Relaxed structures from a DFT study of gaseous GaF2I; name: difluoroiodogallium

They can include metastable forms and fragments. An ion may have rearranged or come apart. Learned potentials proposed many of the starting structures.

The cation of GaF2I (2 F, 1 Ga and 1 I atoms, charge +1, doublet), relaxed in ωB97X-D3(BJ):
4
pbc="F F F"
Ga 0.054 0.14 -0.342
F 0.464 -1.132 -1.397
F -0.21 1.821 -0.291
I -0.308 -0.83 2.03

The anion of GaF2I (2 F, 1 Ga and 1 I atoms, charge -1, doublet), relaxed in ωB97X-D3(BJ):
4
pbc="F F F"
Ga 0.598 0.092 -0.062
F 0.237 -1.106 -1.381
F -0.101 1.672 -0.631
I -0.735 -0.659 2.075
